Relaxed structures: PtAl with Ni on 2 of 12 Pt sites and Bi on 2 of 12 Al sites

The cell and atoms relaxed within their starting symmetry. The learned potential PET-MAD chose the sites of any additives.

The crystal (Al10Bi2Ni2Pt10), relaxed in r2SCAN:
24
Lattice="6.8677 -0.0051 -0.1512 -3.4395 5.9685 0.1374 -0.1846 0.0801 9.0997" pbc="T T T"
Al 2.849 2.321 0.354
Al -1.664 4.217 0.445
Al 2.336 5.386 0.362
Ni 0.032 5.921 1.382
Al 0.061 1.933 1.555
Pt 4.65 2.48 2.194
Pt 1.721 3.832 2.239
Pt -2.727 5.45 2.354
Al 5.176 0.248 3.288
Al -0.507 4.222 3.278
Bi 2.294 1.254 3.586
Bi 3.439 4.03 4.612
Pt -0.444 2.12 4.753
Pt 0.733 4.817 5.55
Ni 3.88 1.611 5.885
Pt -1.885 5.984 6.125
Al 5.957 0.446 6.5
Al 1.412 2.436 6.663
Al -1.224 3.473 6.756
Pt 3.219 4.056 7.541
Al 3.279 0.067 7.759
Pt 4.966 1.8 8.473
Pt 0.915 0.725 8.695
Pt 0.456 3.694 8.68
